Relaxed structures from a DFT study of the aqueous equilibrium [Mo(OH)2(H2O)4]⁺ ⇌ [Mo(OH)3(H2O)3] + H⁺

They can include metastable forms and fragments. Learned potentials proposed many of the starting structures.

A dissolved species (10 H, 1 Mo and 6 O atoms, charge +1, quartet), relaxed in B3LYP-D4 in a continuum of water:
17
pbc="F F F"
Mo -0.068 -0.051 -0.274
O 2.1 -0.179 -0.541
O 0.204 1.235 1.54
O -0.41 -1.314 -1.812
O 0.066 -1.855 1.049
O -0.119 1.593 -1.446
O -2.22 0.005 0.106
H -2.769 -0.352 -0.614
H 2.618 -0.486 0.222
H -0.292 -0.914 -2.687
H 0.032 -2.715 0.597
H 0.488 2.152 1.383
H 0.225 2.393 -1.018
H 0.783 0.896 2.243
H -2.599 0.874 0.324
H -0.574 -1.917 1.778
H 2.534 0.634 -0.85

A dissolved species (10 H, 1 Mo and 6 O atoms, charge +1, quartet), relaxed in B3LYP-D4 in a continuum of water:
17
pbc="F F F"
Mo -0.006 -0.059 -0.289
O 2.179 -0.114 -0.379
O 0.195 1.18 1.568
O -0.076 -1.301 -1.878
O 0.04 -1.884 1.009
O -0.12 1.605 -1.429
O -2.183 -0.058 -0.08
H -2.613 0.813 -0.134
H 2.638 0.721 -0.181
H -0.386 -0.883 -2.696
H 0.011 -2.738 0.545
H -0.446 1.019 2.281
H -0.219 2.424 -0.919
H 0.211 2.144 1.443
H -2.544 -0.486 0.715
H 0.772 -1.956 1.645
H 2.548 -0.427 -1.223

A dissolved species (10 H, 1 Mo and 6 O atoms, charge +1, quartet), relaxed in B3LYP-D4 in a continuum of water:
17
pbc="F F F"
Mo 0.034 -0.358 0.078
O -0.586 -1.391 -1.751
O -2.077 0.369 0.246
O -0.534 -1.984 1.134
O 0.482 1.446 -1.171
O 0.584 0.711 1.903
O 1.943 -0.994 -0.108
H -0.857 -0.819 -2.489
H 0.071 -2.006 -2.121
H -2.604 0 0.976
H -2.229 1.328 0.265
H 0.123 -2.292 1.776
H 1.4 1.54 -1.477
H 0.235 2.314 -0.809
H 0.003 1.441 2.179
H 1.491 1.061 1.934
H 2.524 -0.365 -0.563

A dissolved species (10 H, 1 Mo and 6 O atoms, charge +1, quartet), relaxed in B3LYP-D4 in a continuum of water:
17
pbc="F F F"
Mo 0.355 -0.102 -0.173
O -0.551 -1.971 0.493
O 1.22 1.775 -0.881
O 1.988 -0.486 0.956
O -0.538 1.002 1.564
O 1.117 -0.999 -1.817
O -1.465 0.381 -1.389
H -1.516 -1.979 0.617
H -0.172 -2.359 1.3
H 1.851 2.208 -0.28
H 0.596 2.466 -1.16
H 1.936 -0.12 1.852
H -0.591 0.521 2.408
H -1.417 1.395 1.431
H 1.098 -1.967 -1.781
H -2.327 0.383 -0.942
H -1.584 -0.147 -2.197

A dissolved species (10 H, 1 Mo and 6 O atoms, charge +1, quartet), relaxed in B3LYP-D4 in a continuum of water:
17
pbc="F F F"
Mo 0.173 -0.091 -0.068
O -0.925 -1.877 0.557
O 1.103 1.807 -0.618
O 1.659 -0.465 1.248
O -0.997 1.056 1.46
O 1.08 -1.11 -1.556
O -1.437 0.379 -1.555
H -0.672 -2.233 1.426
H -0.87 -2.628 -0.06
H 0.976 2.094 -1.54
H 2.059 1.868 -0.448
H 1.527 -0.044 2.111
H -0.642 1.922 1.722
H -1.215 0.598 2.289
H 1.938 -1.488 -1.311
H -2.36 0.31 -1.257
H -1.396 -0.098 -2.401

A dissolved species (10 H, 1 Mo and 6 O atoms, charge +1, quartet), relaxed in B3LYP-D4 in a continuum of water:
17
pbc="F F F"
Mo 0.213 -0.118 -0.135
O -0.794 -1.981 0.417
O 1.082 1.829 -0.611
O 1.77 -0.532 1.084
O -0.925 0.903 1.503
O 1.095 -1.015 -1.716
O -1.481 0.372 -1.514
H -1.701 -1.898 0.759
H -0.316 -2.531 1.062
H 0.954 2.147 -1.521
H 2.035 1.914 -0.43
H 1.67 -0.171 1.978
H -0.582 1.76 1.806
H -1.093 0.387 2.31
H 2.006 -1.301 -1.55
H -2.373 0.416 -1.132
H -1.561 -0.18 -2.311

A dissolved species with 12 outer waters (34 H, 1 Mo and 18 O atoms, charge +1, quartet), relaxed in B3LYP-D4 in a continuum of water:
53
pbc="F F F"
Mo 0.324 -0.601 -0.323
O -0.758 -2.43 0.174
O 1.385 1.207 -0.801
O 1.956 -1.243 0.777
O -0.662 0.278 1.423
O 1.058 -1.456 -2.068
O -1.419 0.043 -1.492
H -0.344 -2.878 0.95
H -0.714 -3.067 -0.592
H 1.02 1.771 -1.542
H 1.634 1.808 -0.051
H 2.285 -0.586 1.42
H -0.72 1.267 1.477
H -0.372 -0.049 2.312
H 2.02 -1.61 -2.017
H -2.319 -0.349 -1.278
H -1.26 -0.004 -2.466
O -4.543 1.867 -0.317
H -4.708 2.072 0.616
H -3.669 2.281 -0.521
O 0.321 2.574 -2.838
H 0.099 1.767 -3.355
H -0.514 2.828 -2.398
O 0.28 -0.759 3.739
H 0.431 -1.69 3.44
H -0.235 -0.806 4.559
O -3.842 -0.734 -0.831
H -4.176 0.162 -0.568
H -3.835 -1.257 -0.015
O -0.69 2.98 1.427
H 0.293 3.076 1.47
H -1.047 3.459 2.19
O -1.987 2.718 -1.022
H -1.773 1.769 -1.171
H -1.531 2.929 -0.177
O 3.796 -1.815 -1.075
H 3.173 -1.63 -0.315
H 4.034 -2.749 -0.985
O 0.811 -3.019 2.322
H 1.405 -2.429 1.758
H 1.319 -3.815 2.537
O 1.995 2.704 1.353
H 2.71 3.358 1.332
H 2.257 2.014 2.017
O -0.284 -3.741 -2.11
H -0.997 -3.687 -2.764
H 0.267 -2.912 -2.244
O -0.151 0.025 -3.872
H -0.33 -0.413 -4.716
H 0.432 -0.592 -3.333
O 2.533 0.61 2.962
H 3.273 0.572 3.587
H 1.768 0.183 3.414

A dissolved species with 12 outer waters (34 H, 1 Mo and 18 O atoms, charge +1, quartet), relaxed in B3LYP-D4 in a continuum of water:
53
pbc="F F F"
Mo -0.555 -0.59 -0.153
O -1.663 -2.396 0.409
O 0.439 1.242 -0.695
O 0.906 -1.062 1.242
O -1.721 0.509 1.343
O 0.418 -1.646 -1.657
O -2.113 -0.077 -1.622
H -1.355 -2.723 1.293
H -1.468 -3.123 -0.252
H 0.318 1.546 -1.648
H 1.429 1.21 -0.556
H 1.239 -0.286 1.735
H -1.299 1.375 1.577
H -1.913 0.033 2.199
H 1.371 -1.746 -1.494
H -2.946 -0.594 -1.461
H -1.815 -0.253 -2.547
O 3.025 -1.581 -0.247
H 2.262 -1.493 0.402
H 3.676 -2.162 0.172
O 2.038 1.387 2.355
H 1.264 1.986 2.233
H 2.428 1.62 3.21
O -0.411 -2.722 2.774
H 0.246 -2.129 2.29
H 0.076 -3.482 3.124
O 0.365 1.988 -3.217
H 1.348 2.049 -3.255
H 0.124 1.128 -3.628
O 3.102 2.256 -2.82
H 3.172 1.915 -1.903
H 3.72 1.716 -3.336
O -0.553 -0.539 -3.817
H -0.648 -1.128 -4.58
H -0.064 -1.053 -3.104
O -2.245 -0.882 3.576
H -1.582 -1.605 3.471
H -2 -0.424 4.394
O 3.078 1.156 -0.21
H 3.227 0.18 -0.251
H 2.916 1.341 0.743
O -0.918 -3.928 -1.624
H -0.352 -4.686 -1.417
H -0.297 -3.15 -1.747
O -0.983 5.366 1.707
H -0.357 5.916 2.205
H -1.832 5.492 2.161
O -4.123 -1.661 -0.785
H -4.79 -1.207 -0.248
H -3.479 -2.025 -0.144
O -0.217 2.73 1.563
H -0.491 3.677 1.61
H 0.003 2.535 0.628

A dissolved species with 12 outer waters (34 H, 1 Mo and 18 O atoms, charge +1, quartet), relaxed in B3LYP-D4 in a continuum of water:
53
pbc="F F F"
Mo 0.232 -0.403 0.044
O -0.757 -2.264 0.637
O 1.12 1.5 -0.448
O 1.735 -0.692 1.458
O -0.877 0.767 1.573
O 1.267 -1.445 -1.411
O -1.353 -0.258 -1.438
H -0.401 -2.587 1.503
H -0.59 -2.975 -0.047
H 0.511 2.16 -0.908
H 1.994 1.481 -0.931
H 1.875 0.101 1.997
H -0.248 1.431 1.967
H -1.235 0.235 2.338
H 2.193 -1.599 -1.155
H -2.292 -0.091 -1.136
H -1.194 0.292 -2.248
O 0.447 -2.388 3.035
H 1.084 -1.781 2.553
H 0.972 -3.067 3.483
O -3.396 -1.683 1.461
H -3.075 -1.318 2.309
H -2.564 -2.005 1.053
O -0.692 1.256 -3.575
H -1.138 1.151 -4.428
H 0.225 0.872 -3.679
O 1.709 0.077 -3.564
H 2.394 0.652 -3.172
H 1.505 -0.547 -2.808
O 0.024 -3.784 -1.395
H 0.549 -2.946 -1.564
H -0.612 -3.847 -2.123
O -1.716 -0.797 3.576
H -0.952 -1.423 3.579
H -1.758 -0.414 4.465
O 3.493 1.245 -1.634
H 4.14 1.952 -1.495
H 3.794 0.479 -1.077
O 3.892 -0.937 -0.078
H 4.695 -1.172 0.409
H 3.158 -0.857 0.601
O -0.588 3.15 -1.573
H -0.765 2.61 -2.375
H -1.361 3.008 -0.98
O -3.821 0.183 -0.528
H -3.763 -0.417 0.254
H -3.614 1.079 -0.185
O -2.578 2.539 0.293
H -2.012 1.96 0.854
H -2.917 3.231 0.881
O 1.091 2.497 2.169
H 0.861 3.436 2.242
H 1.308 2.354 1.222

A dissolved species with 12 outer waters (34 H, 1 Mo and 18 O atoms, charge +1, quartet), relaxed in B3LYP-D4 in a continuum of water:
53
pbc="F F F"
Mo -0.421 -0.912 -0.118
O -1.395 -2.771 0.501
O 0.425 0.961 -0.72
O 1.226 -1.337 1.063
O -1.435 0.101 1.52
O 0.401 -1.864 -1.784
O -2.204 -0.576 -1.348
H -0.944 -3.154 1.295
H -1.316 -3.445 -0.227
H 0.147 1.357 -1.586
H 1.396 1.141 -0.608
H 1.387 -0.683 1.774
H -1.304 1.094 1.537
H -1.205 -0.236 2.429
H 1.369 -1.882 -1.79
H -2.824 0.17 -1.105
H -1.996 -0.502 -2.307
O 0.203 -3.201 2.622
H 0.759 -2.582 2.058
H 0.758 -3.965 2.838
O -3.798 1.419 -0.618
H -4.574 1.526 -1.189
H -3.225 2.203 -0.804
O 1.711 0.447 3.281
H 1.748 1.335 2.848
H 2.553 0.343 3.747
O -0.859 -0.596 -3.728
H -0.27 -1.143 -3.124
H -1.01 -1.111 -4.533
O 1.746 2.746 1.806
H 2.285 2.402 1.055
H 2.214 3.53 2.134
O -0.643 -0.841 3.924
H 0.21 -0.353 3.855
H -0.404 -1.756 3.662
O -0.91 -4.168 -1.747
H -0.306 -3.38 -1.878
H -0.324 -4.933 -1.654
O 3.018 1.48 -0.291
H 3.495 1.92 -1.011
H 3.362 0.544 -0.251
O -1.042 2.746 1.5
H -1.284 3.021 0.589
H -0.064 2.826 1.55
O -1.933 3.35 -1.104
H -1.441 2.958 -1.861
H -2.18 4.246 -1.378
O -0.473 1.987 -3.044
H 0.185 2.436 -3.595
H -0.638 1.107 -3.468
O 3.586 -1.137 -0.084
H 2.675 -1.299 0.318
H 3.565 -1.567 -0.952

A dissolved species with 12 outer waters (34 H, 1 Mo and 18 O atoms, charge +1, quartet), relaxed in B3LYP-D4 in a continuum of water:
53
pbc="F F F"
Mo 0.458 0.111 -0.21
O -0.038 -1.791 0.665
O 0.897 2.031 -1.114
O 2.236 0.288 0.853
O -0.715 1.154 1.329
O 1.417 -0.839 -1.797
O -1.446 -0.077 -1.242
H 0.173 -2.024 1.623
H 0.161 -2.559 0.083
H 1.035 1.937 -2.089
H 0.161 2.686 -0.958
H 2.589 1.19 0.797
H -0.303 1.288 2.224
H -1.584 0.693 1.515
H 2.365 -0.966 -1.597
H -1.877 0.703 -1.679
H -1.637 -0.884 -1.794
O 2.33 -0.335 3.375
H 2.368 -0.104 2.389
H 3.238 -0.32 3.708
O 0.443 -2.31 3.19
H -0.314 -1.884 3.652
H 1.2 -1.701 3.362
O -2.547 2.07 -2.427
H -3.498 2.036 -2.612
H -2.088 2.055 -3.31
O 0.429 -3.262 -1.589
H 1.028 -3.974 -1.855
H 0.901 -2.392 -1.783
O 1.243 1.052 -3.62
H 1.353 0.234 -3.04
H 2.07 1.157 -4.113
O -1.588 -0.727 4.303
H -0.997 0.064 4.317
H -1.956 -0.808 5.196
O 4.012 -1.199 -0.503
H 4.737 -0.619 -0.78
H 3.425 -0.626 0.066
O -1.256 3.424 -0.386
H -1.84 3.038 -1.078
H -1.281 2.777 0.348
O -1.874 -2.305 -2.672
H -2.655 -2.788 -2.363
H -1.099 -2.824 -2.344
O -2.954 -0.137 2.001
H -2.598 -0.443 2.869
H -3.04 -0.939 1.464
O 0.233 1.273 3.854
H 1.096 0.783 3.826
H 0.399 2.106 4.322
O -1.107 1.908 -4.698
H -1.455 1.242 -5.311
H -0.252 1.535 -4.368

A dissolved species with 12 outer waters (34 H, 1 Mo and 18 O atoms, charge +1, quartet), relaxed in B3LYP-D4 in a continuum of water:
53
pbc="F F F"
Mo 0.493 0.71 -0.42
O -0.163 -1.194 0.387
O 1.043 2.639 -1.271
O 2.305 0.643 0.584
O -0.369 1.855 1.227
O 1.292 -0.256 -2.079
O -1.419 0.843 -1.493
H -0.854 -1.148 1.105
H 0.56 -1.794 0.721
H 1.341 2.526 -2.214
H 1.824 3.012 -0.777
H 2.239 0.351 1.512
H -1.285 2.225 1.102
H -0.342 1.45 2.132
H 2.05 -0.825 -1.867
H -2.198 0.582 -0.923
H -1.427 0.253 -2.285
O -4.303 -2.073 -1.104
H -3.373 -2.362 -1.298
H -4.717 -1.951 -1.972
O 1.879 1.78 -3.678
H 1.706 0.918 -3.198
H 1.225 1.814 -4.392
O -3.432 0.188 0.148
H -3.877 -0.567 -0.311
H -2.999 -0.212 0.936
O -2.04 -0.946 2.266
H -1.518 -0.42 2.921
H -2.346 -1.742 2.726
O 3.208 3.107 0.254
H 3.042 3.641 1.046
H 2.967 2.166 0.51
O -0.272 0.581 3.607
H 0.597 0.101 3.577
H -0.316 1.032 4.462
O 1.878 -2.67 1.285
H 2.588 -2.412 0.639
H 1.85 -3.638 1.307
O -2.877 2.784 0.912
H -2.942 3.432 0.194
H -3.288 1.966 0.557
O 3.52 -1.453 -0.462
H 4.484 -1.421 -0.381
H 3.174 -0.595 -0.066
O -1.68 -2.742 -1.518
H -1.436 -2.249 -2.333
H -1.176 -2.271 -0.821
O -0.815 -0.97 -3.453
H -0.738 -0.872 -4.413
H 0.092 -0.788 -3.06
O 2.062 -0.689 3.178
H 2.754 -0.82 3.843
H 2.027 -1.52 2.649

A dissolved species (9 H, 1 Mo and 6 O atoms, quartet), relaxed in B3LYP-D4 in a continuum of water:
16
pbc="F F F"
Mo -0.206 0.492 -0.017
O -0.337 -1.036 -1.677
O -2.21 0.858 -0.221
O 1.982 -0.006 0.261
O 0.006 1.837 1.513
O -0.754 -1.102 1.492
O 0.303 1.865 -1.447
H 2.339 0.199 1.141
H 0.183 -0.827 -2.472
H 1.259 2.011 -1.501
H -2.589 0.432 -1.003
H -1.653 -1.459 1.403
H -0.296 1.485 2.363
H 2.256 -0.918 0.071
H -0.114 -1.955 -1.453
H -0.168 -1.875 1.549

A dissolved species with 12 outer waters (33 H, 1 Mo and 18 O atoms, quartet), relaxed in B3LYP-D4 in a continuum of water:
52
pbc="F F F"
Mo -0.174 -0.082 -0.796
O -0.166 -1.425 -2.594
O -2.035 0.61 -1.372
O 1.83 -0.885 -0.204
O -0.112 1.103 0.91
O -1.204 -1.747 0.211
O 0.753 1.403 -1.917
H 1.844 -1.198 0.739
H 0.171 -0.907 -3.378
H 1.664 1.572 -1.636
H -2.499 -0.043 -1.922
H -1.815 -1.513 0.953
H -0.189 0.598 1.741
H 2.547 -0.194 -0.284
H 0.459 -2.178 -2.451
H -0.673 -2.542 0.484
O 0.677 0.413 -4.333
H 1.573 0.3 -4.684
H 0.787 0.902 -3.452
O 2.045 2.645 1.148
H 1.696 3.482 0.775
H 1.254 2.03 1.093
O -3.544 1.288 0.667
H -3.051 2.071 0.984
H -3.012 1.013 -0.148
O -0.429 -0.442 3.341
H -0.465 -0.021 4.212
H -1.365 -0.61 3.071
O -1.532 3.271 1.216
H -0.985 2.422 1.12
H -1.506 3.483 2.161
O 0.513 4.797 0.101
H 0.563 5.651 0.556
H -0.279 4.349 0.485
O 1.648 -1.86 2.307
H 2.402 -1.883 2.915
H 0.927 -1.367 2.771
O 3.569 1.127 -0.437
H 4.466 1.021 -0.085
H 3.109 1.774 0.169
O -2.844 -0.812 2.158
H -3.626 -1.296 2.462
H -3.176 -0.003 1.666
O -2.898 -1.869 -2.973
H -3.21 -2.415 -2.236
H -1.922 -1.841 -2.863
O 1.64 -3.208 -1.631
H 1.976 -2.407 -1.164
H 2.4 -3.594 -2.093
O 0.386 -3.845 0.828
H 0.94 -3.301 1.431
H 0.872 -3.836 -0.023

A dissolved species with 12 outer waters (33 H, 1 Mo and 18 O atoms, quartet), relaxed in B3LYP-D4 in a continuum of water:
52
pbc="F F F"
Mo 0.071 -0.156 0.08
O 0.069 -1.517 -1.641
O -2.014 -0.118 -0.086
O 2.255 -0.398 0.214
O 0.191 1.203 1.652
O -0.084 -1.787 1.534
O 0.291 1.395 -1.314
H 2.69 0.258 0.802
H 0.905 -1.961 -1.939
H 0.319 1.012 -2.204
H -2.303 0.621 -0.649
H -0.599 -1.554 2.357
H 0.168 0.751 2.51
H 2.599 -1.307 0.407
H -0.701 -2.118 -1.721
H -0.458 -2.646 1.199
O 2.76 2.303 -1.301
H 2.806 3.144 -1.779
H 1.787 2.035 -1.305
O -3.185 0.506 2.238
H -2.794 0.238 1.356
H -2.817 1.411 2.373
O 3.061 -2.965 0.278
H 2.353 -3.523 0.635
H 2.903 -2.94 -0.695
O -2.1 2.513 -1.51
H -2.258 2.695 -2.448
H -1.158 2.165 -1.457
O 2.518 -2.349 -2.352
H 2.68 -2.878 -3.147
H 2.965 -1.475 -2.505
O 2.783 1.977 1.513
H 1.806 1.812 1.621
H 2.868 2.286 0.586
O -1.119 -4.054 0.515
H -1.685 -4.529 1.141
H -1.738 -3.602 -0.11
O 3.749 0.076 -2.66
H 3.899 0.35 -3.577
H 3.405 0.883 -2.203
O -2.469 -2.453 -1.19
H -2.442 -1.53 -0.78
H -3.275 -2.513 -1.723
O -1.469 -0.991 3.678
H -1.951 -1.681 4.158
H -2.168 -0.445 3.22
O -1.76 2.902 2.412
H -1.011 2.348 2.059
H -2.017 3.501 1.675
O -2.494 4.538 0.252
H -2.385 3.84 -0.444
H -3.445 4.723 0.276

A dissolved species with 12 outer waters (33 H, 1 Mo and 18 O atoms, quartet), relaxed in B3LYP-D4 in a continuum of water:
52
pbc="F F F"
Mo -0.571 2.327 -0.748
O 0.146 0.42 -1.698
O -2.269 2.342 -1.913
O 1.252 2.322 0.57
O -1.124 4.083 0.178
O -1.651 1.099 0.782
O 0.493 3.358 -2.19
H 1.02 2.498 1.515
H 1.136 0.397 -1.799
H 1.34 3.683 -1.853
H -2.515 1.491 -2.31
H -2.244 0.414 0.387
H -1.524 3.948 1.053
H 1.731 1.47 0.585
H -0.085 -0.402 -1.19
H -1.036 0.606 1.383
O 2.829 0.352 -1.78
H 2.922 0.126 -0.827
H 3.198 -0.404 -2.26
O -3.034 -0.935 -0.45
H -3.68 -1.464 0.041
H -2.202 -1.467 -0.464
O 0.289 -2.84 2.861
H 1.011 -2.967 2.202
H -0.446 -3.384 2.54
O 2.616 -0.189 0.937
H 2.566 -1.181 0.929
H 3.381 0.025 1.494
O 0.166 -0.129 2.416
H 0.07 -1.07 2.695
H 1.019 -0.114 1.931
O 1.254 -3.739 -1.411
H 1.7 -3.499 -2.239
H 1.005 -4.671 -1.514
O 0.383 2.47 3.172
H 0.967 2.679 3.917
H 0.284 1.488 3.169
O -0.491 -1.863 -0.413
H -0.205 -1.818 0.513
H 0.04 -2.588 -0.816
O -2.148 3.609 3.022
H -2.729 2.865 2.805
H -1.261 3.198 3.138
O 2.349 -2.897 0.986
H 3.15 -3.388 1.227
H 2.057 -3.266 0.12
O -3.459 -0.304 -3.16
H -2.561 -0.399 -3.548
H -3.356 -0.579 -2.223
O -0.844 -0.374 -4.16
H -0.502 -1.271 -4.288
H -0.439 -0.069 -3.313

A dissolved species with 12 outer waters (33 H, 1 Mo and 18 O atoms, quartet), relaxed in B3LYP-D4 in a continuum of water:
52
pbc="F F F"
Mo 0.508 0.408 -0.384
O 0.539 -1.26 -1.832
O -1.473 0.777 -0.883
O 2.545 -0.215 0.272
O 0.579 2.013 0.944
O -0.246 -0.873 1.251
O 1.251 1.554 -1.955
H 2.847 0.38 1.008
H 1.263 -1.139 -2.494
H 1.488 2.459 -1.701
H -1.569 1.096 -1.798
H -1.153 -1.214 1.052
H -0.278 2.128 1.39
H 2.471 -1.122 0.662
H 0.568 -2.199 -1.51
H 0.364 -1.638 1.406
O 1.787 -2.644 1.257
H 1.443 -3.216 0.534
H 2.104 -3.238 1.977
O -2.118 -3.866 -0.099
H -2.71 -4.252 -0.762
H -2.413 -2.925 -0.003
O -0.86 1.837 -3.589
H -0.031 1.742 -3.039
H -0.802 1.13 -4.248
O 2.429 -0.231 -3.508
H 3.344 -0.397 -3.235
H 2.134 0.562 -2.973
O -2.751 -1.245 0.244
H -3.381 -0.794 0.851
H -2.37 -0.507 -0.316
O 0.468 -3.768 -0.853
H 0.692 -4.511 -1.432
H -0.491 -3.878 -0.608
O -2.443 2.242 1.118
H -2.109 1.745 0.317
H -2.391 3.189 0.864
O 0.65 4.267 -0.42
H 0.679 3.419 0.123
H 1.298 4.858 -0.008
O 2.83 1.613 2.242
H 1.944 1.883 1.852
H 3.429 2.353 2.065
O -4.285 0.405 1.905
H -3.725 1.181 1.651
H -5.168 0.605 1.56
O -1.974 4.86 0.194
H -1.016 4.736 -0.021
H -1.992 5.555 0.87
O 2.662 -4.227 3.336
H 1.993 -4.874 3.613
H 3.439 -4.764 3.112

A dissolved species with 12 outer waters (33 H, 1 Mo and 18 O atoms, quartet), relaxed in B3LYP-D4 in a continuum of water:
52
pbc="F F F"
Mo -0.112 2.19 0.401
O -0.791 0.538 -0.932
O -2.048 2.867 0.641
O 1.985 1.462 0.162
O 0.558 3.627 1.717
O -0.556 0.708 2.034
O 0.213 3.434 -1.214
H 2.436 1.102 0.965
H -0.743 0.486 -1.919
H 0.692 2.984 -1.931
H -2.712 2.329 0.177
H -1.413 0.245 1.854
H 0.954 3.244 2.52
H 2.093 0.784 -0.553
H -0.704 -0.368 -0.602
H 0.09 -0.021 2.2
O 3.744 -2.19 -0.453
H 4.165 -1.729 0.289
H 2.95 -2.623 -0.064
O 2.238 -0.372 -1.827
H 2.854 -1.026 -1.406
H 1.379 -0.822 -1.857
O -2.871 -0.601 1.39
H -2.699 -1.288 0.704
H -3.333 -1.059 2.109
O -2.484 -2.334 -0.747
H -1.56 -2.581 -0.914
H -2.956 -3.178 -0.668
O -4.267 1.077 -0.431
H -4.04 0.603 -1.258
H -3.885 0.51 0.272
O 1.867 2.373 4.089
H 2.333 1.684 3.563
H 1.15 1.896 4.533
O -1.024 0.279 -3.62
H -0.591 -0.512 -3.979
H -1.953 -0.004 -3.429
O -3.443 -0.534 -2.649
H -4.133 -0.928 -3.204
H -3.144 -1.254 -2.044
O 1.312 -3.195 0.46
H 1.234 -4.134 0.695
H 0.659 -3.055 -0.245
O 3.051 0.466 2.45
H 3.965 0.157 2.534
H 2.47 -0.33 2.547
O 1.443 1.846 -3.467
H 0.553 1.481 -3.625
H 1.888 1.142 -2.957
O 1.125 -1.407 2.531
H 0.911 -1.887 3.345
H 1.154 -2.086 1.813

A dissolved species with 12 outer waters (33 H, 1 Mo and 18 O atoms, quartet), relaxed in B3LYP-D4 in a continuum of water:
52
pbc="F F F"
Mo -0.841 0.422 0.073
O -0.917 -1.378 -1.193
O -2.925 0.457 0.027
O 1.358 0.342 0.237
O -0.752 2.134 1.259
O -1.016 -0.815 1.917
O -0.655 1.514 -1.69
H 1.696 0.856 1.007
H -0.106 -1.627 -1.703
H -0.451 2.448 -1.494
H -3.257 0.683 -0.861
H -1.927 -1.189 1.969
H -1.593 2.295 1.724
H 1.799 -0.549 0.226
H -1.247 -2.206 -0.75
H -0.417 -1.608 1.914
O -3.548 -1.705 1.342
H -4.374 -1.641 1.841
H -3.479 -0.877 0.77
O 1.674 2.214 2.174
H 1.788 2.103 3.129
H 0.68 2.245 1.994
O -1.815 -3.537 0.158
H -2.516 -3.042 0.636
H -1.046 -3.533 0.768
O 5.052 -2.535 0.275
H 5.398 -3.271 -0.255
H 5.58 -1.768 -0.001
O 1.249 0.705 -3.317
H 0.53 1.036 -2.687
H 2.043 1.208 -3.082
O 1.364 -1.853 -2.575
H 1.41 -0.919 -2.929
H 1.347 -2.442 -3.344
O -3.084 1.379 -2.783
H -2.143 1.446 -2.444
H -3.074 0.631 -3.397
O -3.621 2.152 1.965
H -3.86 1.598 2.722
H -3.439 1.507 1.222
O 0.491 -3.042 1.676
H 1.237 -2.799 1.069
H 0.888 -3.498 2.432
O -0.079 4.116 -0.432
H 0.88 4.203 -0.249
H -0.379 3.45 0.245
O 2.354 -2.126 -0.047
H 3.326 -2.278 0.026
H 2.121 -2.166 -1.004
O 2.645 4.131 0.455
H 3.253 3.672 -0.144
H 2.397 3.454 1.13
